Relaxed structures: P-421c Pd4Se(100) on Pca21 ZrO2(210)

2 cells of Pd4Se(100) on 1 of ZrO2(210), with [010] along [001]; the film is strained by +0.6% and −3.2% in the plane and +1.8% along its normal. The learned potential PET-MAD placed the film on the substrate, for up to three pairs of terminations. DFT then relaxed up to 6 Å on each side of the interface, with the rest of the substrate held and the rest of the film rigid, and the same atoms of each slab alone.

The interface (64 O, 40 Pd, 10 Se and 32 Zr atoms), relaxed in r2SCAN+rVV10:
146
Lattice="5.0854 0 0 0 11.4182 0 0 0 46.08" pbc="T T F"
O 1.183 0.812 7.08
O 0.908 6.383 7.098
Zr 0.156 10.696 7.752
Zr 2.077 5.038 7.915
O 1.365 9.082 7.888
O 0.933 3.413 8.067
O 3.963 8.962 8.066
O 3.45 3.358 8.162
O 3.495 0.03 8.473
Zr 2.285 1.734 8.515
Zr 0.126 7.461 8.62
O 3.485 6.183 8.808
Zr 2.652 9.583 9.493
O 0.988 5.552 9.625
O 0.963 10.987 9.569
Zr 4.877 3.674 9.766
O 1.147 2.076 10.204
O 1.335 8.084 10.318
O 3.71 1.989 10.419
O 3.888 8.02 10.517
O 3.226 4.455 10.829
Zr 2.62 6.39 10.857
O 3.323 10.703 11.13
Zr 5.037 0.492 11.162
Zr 2.471 2.771 11.931
O 0.657 3.892 11.856
Zr 0.025 8.291 12.198
O 0.736 10.186 12.201
O 1.272 6.563 12.51
O 1.272 1.2 12.69
O 3.814 6.478 12.674
O 3.814 1.115 12.854
O 3.252 8.909 13.137
Zr 2.551 10.823 13.163
O 3.252 3.834 13.467
Zr 0.008 4.964 13.451
O 0.709 8.336 14.236
Zr 2.551 7.206 14.252
Zr 0.008 1.347 14.54
O 0.709 3.261 14.566
O 1.272 11.055 14.849
O 1.272 5.692 15.028
O 3.814 10.97 15.012
O 3.814 5.607 15.192
O 3.252 1.983 15.475
Zr 2.551 3.897 15.501
O 3.252 8.326 15.805
Zr 0.008 9.456 15.789
Zr 2.551 0.28 16.59
O 0.709 1.41 16.574
Zr 0.008 5.839 16.878
O 0.709 7.753 16.904
O 1.272 4.129 17.187
O 3.814 4.044 17.35
O 1.272 10.184 17.367
O 3.814 10.099 17.53
O 3.252 6.475 17.813
Zr 2.551 8.389 17.839
O 3.252 1.4 18.143
Zr 0.008 2.53 18.127
Zr 2.551 4.772 18.928
O 0.709 5.902 18.912
O 0.709 0.827 19.242
Zr 0.008 10.331 19.216
O 1.272 8.621 19.525
O 1.272 3.258 19.705
O 3.814 8.536 19.689
O 3.811 3.174 19.886
Zr 2.558 1.455 20.178
O 3.268 10.966 20.174
O 3.229 5.849 20.512
Zr 5.059 6.995 20.453
Zr 2.522 9.264 21.252
O 0.751 10.423 21.258
Zr 0.04 3.374 21.55
O 0.699 5.296 21.581
O 1.317 1.713 21.863
O 3.854 1.612 22.009
O 1.22 7.748 21.984
O 3.753 7.667 22.161
Zr 2.451 6.008 22.567
O 3.453 4.122 22.705
Zr 0.02 0.1 22.86
O 3.428 10.197 22.864
Zr 2.606 2.278 23.64
O 0.826 3.497 23.593
Zr 4.912 7.969 23.835
O 0.909 9.731 23.957
O 1.054 6.354 24.215
O 1.325 0.793 24.307
O 3.608 6.274 24.264
O 3.83 0.712 24.472
Zr 4.723 4.685 24.705
Zr 2.607 10.52 24.827
O 3.252 3.397 25.193
O 3.671 8.84 25.207
Pd 0.842 1.128 26.376
Pd 1.155 6.612 26.396
Pd 0.511 9.858 27.056
Pd 2.994 3.001 27.215
Pd 0.579 4.021 27.181
Pd 2.932 8.683 27.213
Pd 3.335 0.014 27.507
Pd 3.584 5.713 27.564
Se 4.972 7.656 28.166
Se 4.877 1.898 28.32
Pd 1.219 0.069 29.096
Pd 1.311 5.83 29.06
Pd 1.734 2.864 29.608
Pd 1.7 8.608 29.565
Pd 4.272 9.716 29.716
Pd 4.307 4 29.771
Pd 3.775 1.143 30.343
Pd 3.808 6.904 30.255
Se 2.42 4.884 30.997
Se 2.419 10.559 31.009
Pd 1.059 1.11 31.727
Pd 1.052 6.838 31.709
Pd 0.514 3.978 32.231
Pd 0.514 9.687 32.231
Pd 3.057 2.898 32.421
Pd 3.057 8.607 32.421
Pd 3.593 0.049 32.966
Pd 3.593 5.758 32.966
Se 4.956 2.009 33.663
Se 4.956 7.718 33.663
Pd 1.25 0.049 34.384
Pd 1.25 5.758 34.384
Pd 1.757 2.872 34.911
Pd 1.757 8.581 34.911
Pd 4.284 3.993 35.056
Pd 4.284 9.702 35.056
Pd 3.822 1.115 35.604
Pd 3.822 6.824 35.604
Se 2.379 4.827 36.36
Se 2.379 10.536 36.36
Pd 1.1 1.087 37.138
Pd 1.1 6.796 37.138
Pd 0.512 3.901 37.57
Pd 0.512 9.61 37.57
Pd 3.092 2.89 37.756
Pd 3.092 8.599 37.756
Pd 3.686 0.092 38.157
Pd 3.686 5.801 38.157
Se 4.957 2.003 39.028
Se 4.957 7.712 39.028

The strained slab of P-421c Pd4Se(100) alone (40 Pd and 10 Se atoms), relaxed in r2SCAN+rVV10:
50
Lattice="5.0854 0 0 0 11.4182 0 0 0 25.6" pbc="T T F"
Pd 1.187 0.974 6.532
Pd 1.184 6.677 6.529
Pd 0.564 4.035 7.181
Pd 0.575 9.748 7.182
Pd 3.008 3.013 7.28
Pd 3.015 8.709 7.275
Pd 3.523 0 7.577
Pd 3.528 5.722 7.572
Se 4.899 1.919 8.195
Se 4.911 7.632 8.199
Pd 1.28 0.07 9.124
Pd 1.285 5.775 9.12
Pd 1.645 2.865 9.662
Pd 1.653 8.575 9.662
Pd 4.271 4.03 9.769
Pd 4.275 9.736 9.771
Pd 3.803 1.181 10.312
Pd 3.805 6.888 10.312
Se 2.415 4.858 11.041
Se 2.416 10.568 11.04
Pd 1.042 1.1 11.758
Pd 1.043 6.809 11.757
Pd 0.499 3.97 12.26
Pd 0.499 9.679 12.26
Pd 3.042 2.89 12.449
Pd 3.042 8.599 12.449
Pd 3.577 0.041 12.995
Pd 3.577 5.75 12.995
Se 4.94 2 13.691
Se 4.94 7.709 13.691
Pd 1.235 0.04 14.412
Pd 1.235 5.749 14.412
Pd 1.742 2.864 14.94
Pd 1.742 8.573 14.94
Pd 4.268 3.984 15.084
Pd 4.268 9.693 15.084
Pd 3.807 1.107 15.633
Pd 3.807 6.816 15.633
Se 2.364 4.819 16.388
Se 2.364 10.528 16.388
Pd 1.085 1.078 17.166
Pd 1.085 6.787 17.166
Pd 0.497 3.892 17.599
Pd 0.497 9.601 17.599
Pd 3.077 2.881 17.785
Pd 3.077 8.59 17.785
Pd 3.671 0.084 18.186
Pd 3.671 5.793 18.186
Se 4.941 1.995 19.056
Se 4.941 7.704 19.056

The interface (64 O, 40 Pd, 10 Se and 32 Zr atoms), relaxed in r2SCAN+rVV10:
146
Lattice="5.0854 0 0 0 11.4182 0 0 0 46.08" pbc="T T F"
O 1.183 0.812 6.955
O 0.908 6.383 6.973
Zr 0.156 10.696 7.626
Zr 2.077 5.038 7.789
O 1.365 9.082 7.763
O 0.933 3.413 7.942
O 3.963 8.962 7.94
O 3.45 3.358 8.036
O 3.495 0.03 8.348
Zr 2.285 1.734 8.39
Zr 0.126 7.461 8.495
O 3.485 6.183 8.683
Zr 2.652 9.583 9.368
O 0.963 10.987 9.444
O 0.988 5.552 9.5
Zr 4.877 3.674 9.641
O 1.147 2.076 10.079
O 1.335 8.084 10.193
O 3.71 1.989 10.294
O 3.888 8.02 10.392
O 3.226 4.455 10.703
Zr 2.62 6.39 10.732
Zr 5.037 0.492 11.037
O 3.323 10.703 11.005
O 0.657 3.892 11.73
Zr 2.471 2.771 11.805
Zr 0.025 8.291 12.073
O 0.736 10.186 12.076
O 1.272 6.563 12.385
O 3.814 6.478 12.549
O 1.272 1.2 12.565
O 3.814 1.115 12.729
O 3.252 8.909 13.011
Zr 2.551 10.823 13.037
O 3.252 3.834 13.341
Zr 0.008 4.964 13.325
Zr 2.551 7.206 14.127
O 0.709 8.336 14.111
Zr 0.008 1.347 14.414
O 0.709 3.261 14.441
O 1.272 11.055 14.723
O 1.272 5.692 14.903
O 3.814 10.97 14.887
O 3.814 5.607 15.067
O 3.252 1.983 15.349
Zr 2.551 3.897 15.376
O 3.252 8.326 15.679
Zr 0.008 9.456 15.663
O 0.709 1.41 16.449
Zr 2.551 0.28 16.465
Zr 0.008 5.839 16.752
O 0.709 7.753 16.779
O 1.272 4.129 17.061
O 3.814 4.044 17.225
O 1.272 10.184 17.241
O 3.814 10.099 17.405
O 3.252 6.475 17.688
Zr 2.551 8.389 17.714
O 3.252 1.4 18.017
Zr 0.008 2.53 18.001
Zr 2.551 4.772 18.803
O 0.709 5.902 18.787
O 0.709 0.827 19.117
Zr 0.008 10.331 19.091
O 1.272 8.621 19.399
O 1.272 3.258 19.579
O 3.814 8.536 19.563
O 3.815 3.153 19.782
Zr 2.56 1.447 20.068
O 3.293 10.971 20.083
Zr 5.026 6.97 20.32
O 3.21 5.821 20.392
Zr 2.508 9.249 21.122
O 0.79 10.451 21.124
Zr 0.069 3.355 21.422
O 0.689 5.28 21.417
O 1.34 1.731 21.743
O 1.183 7.75 21.818
O 3.876 1.63 21.954
O 3.706 7.629 22.026
Zr 2.362 6.027 22.48
O 3.536 4.164 22.662
Zr 0.086 0.118 22.76
O 3.526 10.095 22.769
O 0.965 3.585 23.465
Zr 2.668 2.279 23.616
Zr 4.843 8.019 23.691
O 0.992 9.694 23.763
O 0.927 6.405 24.005
O 1.418 0.774 24.145
O 3.497 6.323 24.191
O 3.899 0.64 24.381
Zr 4.678 4.738 24.425
Zr 2.658 10.499 24.636
O 3.503 3.277 25.187
O 3.777 8.899 25.215
Se 0.81 5.107 26.887
Se 0.747 10.778 26.853
Pd 4.296 3.143 27.285
Pd 4.285 8.83 27.315
Pd 3.783 0.233 27.854
Pd 3.831 5.943 27.936
Pd 1.213 1.351 28.144
Pd 1.248 7.104 28.18
Pd 1.855 4.077 28.725
Pd 1.848 9.836 28.714
Se 3.237 2.132 29.288
Se 3.25 7.869 29.331
Pd 4.564 4.104 30.02
Pd 4.568 9.838 30.012
Pd 5.068 1.267 30.628
Pd 5.081 6.972 30.642
Pd 2.541 0.192 30.772
Pd 2.55 5.893 30.776
Pd 2.037 3.006 31.309
Pd 2.037 8.726 31.316
Se 0.669 4.972 32.015
Se 0.665 10.691 32.02
Pd 4.384 3.029 32.699
Pd 4.384 8.738 32.699
Pd 3.847 0.171 33.248
Pd 3.847 5.88 33.248
Pd 1.305 1.251 33.438
Pd 1.305 6.96 33.438
Pd 1.84 4.099 33.984
Pd 1.84 9.809 33.984
Se 3.221 2.147 34.654
Se 3.221 7.856 34.654
Pd 4.603 4.146 35.414
Pd 4.603 9.855 35.414
Pd 2.457 0.153 36.04
Pd 5.051 1.303 35.951
Pd 2.457 5.862 36.04
Pd 5.051 7.012 35.951
Pd 2.098 3.056 36.586
Pd 2.098 8.765 36.586
Se 0.608 4.983 37.503
Se 0.608 10.692 37.503
Pd 4.36 3.047 38.16
Pd 4.36 8.756 38.16
Pd 3.78 0.362 38.435
Pd 3.78 6.071 38.435
Pd 1.36 1.352 38.572
Pd 1.36 7.061 38.572
Pd 1.988 3.972 39.143
Pd 1.988 9.681 39.143

The strained slab of P-421c Pd4Se(100) alone (40 Pd and 10 Se atoms), relaxed in r2SCAN+rVV10:
50
Lattice="5.0854 0 0 0 11.4182 0 0 0 25.6" pbc="T T F"
Se 0.714 4.993 6.603
Se 0.714 10.702 6.603
Pd 4.516 3.067 7.409
Pd 4.515 8.776 7.409
Pd 3.862 0.118 7.836
Pd 3.863 5.827 7.837
Pd 1.267 1.147 8.094
Pd 1.267 6.856 8.094
Pd 1.865 4.061 8.525
Pd 1.865 9.77 8.525
Se 3.201 2.093 9.189
Se 3.202 7.802 9.19
Pd 4.605 4.098 9.987
Pd 4.604 9.808 9.987
Pd 0 1.278 10.543
Pd 0 6.987 10.543
Pd 2.559 0.144 10.666
Pd 2.559 5.853 10.666
Pd 2.058 3.003 11.202
Pd 2.058 8.712 11.203
Se 0.682 4.981 11.934
Se 0.681 10.69 11.934
Pd 4.394 3.026 12.605
Pd 4.394 8.735 12.605
Pd 3.858 0.168 13.154
Pd 3.858 5.877 13.154
Pd 1.315 1.248 13.343
Pd 1.315 6.957 13.343
Pd 1.851 4.097 13.889
Pd 1.851 9.806 13.889
Se 3.232 2.144 14.56
Se 3.232 7.853 14.56
Pd 4.613 4.143 15.319
Pd 4.613 9.852 15.319
Pd 2.467 0.15 15.945
Pd 5.061 1.3 15.856
Pd 2.467 5.859 15.945
Pd 5.061 7.009 15.856
Pd 2.109 3.053 16.491
Pd 2.109 8.762 16.491
Se 0.618 4.98 17.409
Se 0.618 10.689 17.409
Pd 4.37 3.044 18.065
Pd 4.37 8.753 18.065
Pd 3.79 0.359 18.34
Pd 3.79 6.068 18.34
Pd 1.371 1.349 18.477
Pd 1.371 7.059 18.477
Pd 1.999 3.969 19.048
Pd 1.999 9.678 19.048
